Relaxed structures from a DFT study of these cases:
- the reaction C6H6O3P* + H* → PhPO3H2 at a full inhibitor layer of phenylphosphonic acid (bound by PhPO3H2 + OH* → PC6H6O3* + H2O; 3.6 per nm²) on amorphous Al2O3 with 7.2 OH per nm²
- the reaction C6H6O3P* + H* → C6H6 + HO3P* at a full inhibitor layer of phenylphosphonic acid (bound by PhPO3H2 + OH* → PC6H6O3* + H2O; 3.6 per nm²) on amorphous Al2O3 with 7.2 OH per nm²

They can include metastable forms and reference structures, such as a clean host or a free molecule. Learned potentials proposed many of the starting structures, and made any amorphous part.

A slab (Al36C24H34O69P4), relaxed in r2SCAN+rVV10 with the first 52 atoms held:
167
Lattice="10.3634 0 0 -0.0736 10.699 0 0 0 32.5" pbc="T T F"
H 0.559 4.656 6
H 9.607 0.713 6.199
H 5.632 10.403 6.731
O 0.467 5.129 6.829
O 9.748 10.666 6.761
H 9.216 6.821 7.071
O 5.081 10.394 7.52
H 5.85 3.325 7.611
H 1.074 0.032 7.696
O 8.667 6.339 7.703
O 9.895 2.857 7.856
O 7.309 9.059 7.923
O 7.394 1.112 8.008
O 5.21 2.731 8.013
O 2.407 3.369 8.13
Al 9.449 4.684 8.081
Al 1.776 5.05 8.104
O 2.843 6.349 8.106
Al 8.641 10.293 8.097
O 1.708 0.529 8.281
Al 1.059 2.227 8.485
Al 5.694 1.061 8.626
O 7.882 4.029 8.639
O 9.609 8.793 8.656
Al 8.473 2.212 8.85
Al 5.698 9.097 8.78
Al 8.071 7.672 8.858
O 3.776 9.044 9.201
Al 3.864 3.176 9.336
O 0.419 4.942 9.326
O 9.387 0.712 9.424
Al 3.141 7.388 9.432
O 4.031 1.361 9.509
O 6.329 7.542 9.528
Al 2.936 10.63 9.5
O 5.972 10.427 9.972
Al 6.879 4.149 10.114
O 0.801 2.328 10.245
O 5.134 4.168 10.174
Al 10.305 8.272 10.16
O 1.593 7.613 10.329
O 9.011 7.104 10.36
O 7.605 2.534 10.503
O 2.728 4.054 10.619
Al 0.226 0.58 10.739
O 4.096 6.629 10.674
Al 0.954 4.024 10.781
O 1.936 10.629 10.955
O 7.274 5.504 11.122
Al 5.875 6.843 11.183
O 9.971 9.604 11.252
Al 4.009 4.947 11.604
Al 8.893 5.926 11.699
Al 5.898 10.122 11.667
O 9.977 4.495 11.859
Al 8.08 1.764 12.041
Al 2.043 7.354 12.081
O 9.81 1.306 12.209
O 6.38 8.427 12.185
O 2.293 5.714 12.526
O 7.06 0.451 12.568
O 5.294 5.875 12.565
Al 2.627 10.378 12.689
O 4.516 10.604 12.688
O 0.293 7.482 12.787
O 2.858 8.644 12.789
Al 10.129 9.18 12.9
O 3.779 3.893 13.082
O 7.9 3.046 13.223
O 2.441 1.405 13.393
Al 9.382 4.014 13.564
O 8.853 5.848 13.597
O 0.903 10.245 13.587
Al 0.558 1.298 13.675
Al 7.024 8.529 13.857
Al 3.738 2.434 14.031
O 8.78 8.965 14.008
Al 5.6 0.432 14.089
O 5.516 2.179 14.111
Al 2.633 4.893 14.075
O 0.342 3.01 14.19
Al 5.346 5.953 14.259
Al -0.01 6.829 14.451
Al 6.91 3.103 14.764
O 3.708 6.172 14.848
O 6.641 7.097 14.75
O 1.071 5.45 14.902
O 6.677 10.003 14.85
O 9.479 1.018 14.98
O 6.276 4.704 15.033
H 1.244 8.911 15.241
Al 8.438 10.292 15.234
O 2.967 3.47 15.333
O 8.68 3.963 15.329
O 1.253 7.933 15.32
O 4.246 0.541 15.39
Al 7.764 5.694 15.354
H 0.844 5.174 15.831
Al 2.9 7.392 15.806
Al 9.836 2.607 15.855
O 9.248 6.808 15.876
O 3.797 8.872 15.924
H 1.871 2.744 16.105
H 3.452 3.795 16.176
P 3.382 10.304 16.333
O 1.896 10.549 16.265
O 6.866 2.185 16.351
H 1.407 1.276 16.557
O 1.136 2.255 16.6
O 8.606 9.723 16.861
O 7.78 5.676 17.258
H 9.481 9.678 17.258
O 0.007 5.138 17.383
P 9.255 6.135 17.354
O 2.927 6.642 17.394
O 9.095 2.248 17.461
O 3.937 4.27 17.476
P 7.606 2.034 17.692
H 7.749 10.583 17.773
H 5.261 8.848 18.016
P 3.777 5.592 18.141
H 5.965 5.785 18.124
C 3.842 10.462 18.062
O 7.312 0.62 18.27
O 5.178 6.29 18.41
H 2.506 1.353 18.452
H 1.218 7.308 18.481
C 9.439 7.36 18.632
C 4.736 9.561 18.639
C 3.22 0.66 18.881
C 7.107 3.091 19.037
H 1.748 3.792 19.006
H 7.335 7.626 19.003
C 0.369 7.776 18.957
H 5.091 2.356 19.117
H 9.064 3.959 19.226
C 8.338 7.942 19.265
C 5.833 2.983 19.59
C 8.069 3.896 19.652
C 2.952 5.428 19.718
C 1.966 4.446 19.842
C 0.563 8.792 19.884
C 4.922 9.551 20.016
H 1.569 9.122 20.114
C 8.541 8.946 20.203
C 3.424 0.657 20.254
H 5.6 8.829 20.455
C 9.829 9.378 20.502
H 3.975 7.053 20.679
H 7.693 9.425 20.675
C 5.522 3.677 20.751
C 7.744 4.61 20.797
C 3.212 6.291 20.781
C 4.236 10.448 20.825
H 2.884 1.363 20.877
C 1.254 4.329 21.029
H 0.485 3.571 21.122
H 4.533 3.586 21.183
H 9.974 10.18 21.217
C 6.472 4.497 21.349
H 8.488 5.253 21.256
H 4.385 10.436 21.898
C 2.497 6.171 21.965
C 1.519 5.189 22.09
H 6.219 5.049 22.247
H 2.7 6.844 22.789
H 0.96 5.096 23.014

A slab (Al36C18H28O69P4), relaxed in r2SCAN+rVV10 with the first 52 atoms held:
155
Lattice="10.3634 0 0 -0.0736 10.699 0 0 0 32.5" pbc="T T F"
H 0.559 4.656 6
H 9.607 0.713 6.199
H 5.632 10.403 6.731
O 0.467 5.129 6.829
O 9.748 10.666 6.761
H 9.216 6.821 7.071
O 5.081 10.394 7.52
H 5.85 3.325 7.611
H 1.074 0.032 7.696
O 8.667 6.339 7.703
O 9.895 2.857 7.856
O 7.309 9.059 7.923
O 7.394 1.112 8.008
O 5.21 2.731 8.013
O 2.407 3.369 8.13
Al 9.449 4.684 8.081
Al 1.776 5.05 8.104
O 2.843 6.349 8.106
Al 8.641 10.293 8.097
O 1.708 0.529 8.281
Al 1.059 2.227 8.485
Al 5.694 1.061 8.626
O 7.882 4.029 8.639
O 9.609 8.793 8.656
Al 8.473 2.212 8.85
Al 5.698 9.097 8.78
Al 8.071 7.672 8.858
O 3.776 9.044 9.201
Al 3.864 3.176 9.336
O 0.419 4.942 9.326
O 9.387 0.712 9.424
Al 3.141 7.388 9.432
O 4.031 1.361 9.509
O 6.329 7.542 9.528
Al 2.936 10.63 9.5
O 5.972 10.427 9.972
Al 6.879 4.149 10.114
O 0.801 2.328 10.245
O 5.134 4.168 10.174
Al 10.305 8.272 10.16
O 1.593 7.613 10.329
O 9.011 7.104 10.36
O 7.605 2.534 10.503
O 2.728 4.054 10.619
Al 0.226 0.58 10.739
O 4.096 6.629 10.674
Al 0.954 4.024 10.781
O 1.936 10.629 10.955
O 7.274 5.504 11.122
Al 5.875 6.843 11.183
O 9.971 9.604 11.252
Al 4.009 4.947 11.604
Al 8.89 5.923 11.696
Al 5.918 10.11 11.661
O 9.976 4.494 11.851
Al 8.093 1.76 12.023
Al 2.026 7.372 12.093
O 9.815 1.303 12.207
O 6.41 8.411 12.175
O 2.257 5.73 12.537
O 7.077 0.451 12.561
O 5.293 5.874 12.57
O 4.512 10.599 12.632
Al 2.626 10.373 12.677
O 0.28 7.523 12.822
O 2.873 8.643 12.796
Al 10.101 9.217 12.928
O 3.757 3.93 13.09
O 7.915 3.051 13.193
O 2.435 1.418 13.357
Al 9.396 4.019 13.556
O 8.862 5.847 13.589
O 0.921 10.25 13.582
Al 0.569 1.299 13.671
Al 7.023 8.49 13.858
Al 5.552 0.431 14.048
O 5.466 2.184 14.018
Al 3.704 2.454 14
Al 2.617 4.92 14.086
O 8.768 9.02 14.098
O 0.36 3.019 14.182
Al 5.342 5.925 14.268
Al 0.003 6.841 14.471
Al 6.886 3.065 14.675
O 6.65 7.057 14.755
O 6.582 9.951 14.775
O 1.064 5.452 14.928
O 3.709 6.182 14.868
O 9.523 1.012 14.957
O 6.278 4.66 15.03
Al 8.291 10.419 15.211
O 4.208 0.518 15.327
O 2.97 3.473 15.342
O 8.694 3.964 15.319
Al 7.776 5.65 15.352
O 1.271 7.917 15.384
H 1.238 8.897 15.377
Al 9.854 2.623 15.846
H 0.846 5.196 15.865
O 9.224 6.813 15.865
Al 2.916 7.376 15.883
O 6.96 1.872 16.041
O 3.805 8.86 16.049
H 1.878 2.76 16.129
H 3.517 3.799 16.145
P 3.407 10.321 16.355
O 1.922 10.553 16.352
O 1.13 2.293 16.628
H 1.395 1.318 16.654
O 8.03 10.602 16.969
P 7.78 1.384 17.258
O 7.796 5.661 17.273
O 9.023 2.226 17.419
O 4.155 4.272 17.399
O 0.022 5.195 17.411
P 9.257 6.173 17.36
O 2.969 6.557 17.448
H 6.182 5.93 17.909
H 3.389 2.016 18.034
C 4.003 10.658 18.017
P 3.988 5.584 18.088
O 5.349 6.387 18.176
H 4.78 8.678 18.335
H 6.023 1.304 18.516
C 9.418 7.486 18.543
C 3.811 1.202 18.611
O 6.969 1.522 18.58
H 1.192 7.266 18.64
H 7.314 7.96 18.625
C 4.565 9.637 18.787
C 0.338 7.842 18.971
C 8.308 8.218 18.972
H 1.491 4.655 19.128
C 3.437 5.342 19.769
C 0.51 8.937 19.804
C 8.489 9.302 19.82
C 4.093 1.409 19.957
C 2.151 4.828 19.973
H 1.508 9.223 20.116
C 4.833 9.848 20.136
H 7.634 9.889 20.13
C 9.767 9.667 20.226
H 3.889 2.378 20.4
C 4.631 0.378 20.722
H 5.274 5.963 20.694
H 5.257 9.043 20.726
C 4.277 5.57 20.858
H 9.901 10.531 20.865
C 1.718 4.551 21.261
H 0.72 4.157 21.416
H 4.842 0.539 21.773
C 3.836 5.288 22.146
C 2.558 4.779 22.347
H 4.49 5.466 22.99
H 2.215 4.563 23.352

A slab (Al36C18H27O66P3), relaxed in r2SCAN+rVV10 with the first 52 atoms held:
150
Lattice="10.3634 0 0 -0.0736 10.699 0 0 0 32.5" pbc="T T F"
H 0.559 4.656 6
H 9.607 0.713 6.199
H 5.632 10.403 6.731
O 0.467 5.129 6.829
O 9.748 10.666 6.761
H 9.216 6.821 7.071
O 5.081 10.394 7.52
H 5.85 3.325 7.611
H 1.074 0.032 7.696
O 8.667 6.339 7.703
O 9.895 2.857 7.856
O 7.309 9.059 7.923
O 7.394 1.112 8.008
O 5.21 2.731 8.013
O 2.407 3.369 8.13
Al 9.449 4.684 8.081
Al 1.776 5.05 8.104
O 2.843 6.349 8.106
Al 8.641 10.293 8.097
O 1.708 0.529 8.281
Al 1.059 2.227 8.485
Al 5.694 1.061 8.626
O 7.882 4.029 8.639
O 9.609 8.793 8.656
Al 8.473 2.212 8.85
Al 5.698 9.097 8.78
Al 8.071 7.672 8.858
O 3.776 9.044 9.201
Al 3.864 3.176 9.336
O 0.419 4.942 9.326
O 9.387 0.712 9.424
Al 3.141 7.388 9.432
O 4.031 1.361 9.509
O 6.329 7.542 9.528
Al 2.936 10.63 9.5
O 5.972 10.427 9.972
Al 6.879 4.149 10.114
O 0.801 2.328 10.245
O 5.134 4.168 10.174
Al 10.305 8.272 10.16
O 1.593 7.613 10.329
O 9.011 7.104 10.36
O 7.605 2.534 10.503
O 2.728 4.054 10.619
Al 0.226 0.58 10.739
O 4.096 6.629 10.674
Al 0.954 4.024 10.781
O 1.936 10.629 10.955
O 7.274 5.504 11.122
Al 5.875 6.843 11.183
O 9.971 9.604 11.252
Al 4.009 4.947 11.604
Al 8.894 5.947 11.717
Al 5.881 10.135 11.652
O 10.02 4.54 11.885
Al 8.09 1.76 12.007
Al 2.033 7.354 12.1
O 9.802 1.325 12.208
O 6.373 8.449 12.179
O 2.337 5.715 12.543
O 7.015 0.504 12.564
O 5.293 5.895 12.579
O 4.495 10.66 12.62
Al 2.603 10.409 12.686
O 0.256 7.465 12.799
O 2.838 8.667 12.791
Al 10.106 9.179 12.916
O 7.894 3.177 13.029
O 3.825 3.866 13.135
O 2.366 1.471 13.312
Al 9.396 4.047 13.546
O 8.813 5.823 13.644
O 0.875 10.263 13.569
Al 0.551 1.297 13.678
Al 7.004 8.563 13.851
Al 5.59 0.455 14.027
O 8.757 8.963 14.043
Al 2.651 4.896 14.117
Al 3.663 2.393 14.151
O 5.578 2.188 14.305
O 0.254 2.982 14.268
Al 5.268 6.065 14.272
Al 6.861 3.327 14.438
Al -0.045 6.865 14.504
O 6.599 7.158 14.765
O 6.619 10.021 14.832
O 1.011 5.443 14.87
O 3.646 6.256 14.879
O 9.329 1.002 14.97
O 6.183 4.789 15.033
O 4.046 0.576 15.109
O 2.877 3.491 15.336
O 8.434 3.809 15.322
O 1.192 7.982 15.335
Al 8.37 10.253 15.342
Al 7.674 5.764 15.412
H 1.141 8.967 15.432
Al 9.667 2.555 15.773
H 0.852 5.154 15.801
Al 2.856 7.506 15.835
O 9.182 6.803 15.91
O 3.785 8.973 15.969
P 3.261 10.416 16.227
O 1.777 10.531 16.191
H 3.07 3.696 16.295
O 8.469 9.775 16.963
O 7.73 5.631 17.274
O 10.203 2.435 17.371
P 9.179 6.168 17.418
O 2.713 6.756 17.405
H 5.902 10.096 17.416
O -0.037 5.222 17.489
H 9.212 10.048 17.505
O 3.427 4.3 17.725
C 4.04 0.303 17.756
H 10.325 3.294 17.794
H 5.779 5.654 17.94
O 5.048 6.292 17.961
C 5.382 0.044 18.053
P 3.573 5.712 18.15
H 2.245 1.337 18.333
C 3.279 1.126 18.587
H 1.014 7.582 18.587
C 9.235 7.396 18.693
H 7.107 7.42 19.015
C 0.109 7.924 19.072
C 5.965 0.629 19.168
C 8.065 7.814 19.329
H 7.012 0.446 19.376
C 3.868 1.693 19.712
H 1.71 4.336 19.816
C 3.13 5.943 19.866
C 5.207 1.454 19.996
C 0.169 8.888 20.068
H 4.43 7.628 20.182
H 3.29 2.35 20.35
H 1.126 9.312 20.347
C 2.135 5.133 20.415
C 8.139 8.75 20.351
C 3.668 6.99 20.616
C 9.367 9.295 20.711
H 5.667 1.923 20.858
H 7.234 9.069 20.852
H 9.418 10.041 21.496
C 1.687 5.366 21.709
C 3.22 7.215 21.911
H 0.909 4.741 22.131
C 2.229 6.406 22.456
H 3.64 8.027 22.493
H 1.876 6.589 23.463

A molecule (C6H7O3P), relaxed in r2SCAN+rVV10:
17
C6H7O3P
H 0.088 0.199 -3.685
O -0.046 0.407 -2.753
P 0.37 -0.798 -1.799
O 1.971 -0.743 -1.933
O -0.193 -2.12 -2.082
C -0.037 -0.135 -0.193
C -0.859 -0.884 0.647
C -1.181 -0.402 1.91
C -0.686 0.825 2.332
C 0.135 1.575 1.495
C 0.461 1.098 0.234
H 2.351 -1.61 -1.756
H -1.238 -1.838 0.299
H -1.82 -0.984 2.563
H -0.938 1.2 3.316
H 0.519 2.532 1.826
H 1.101 1.679 -0.419
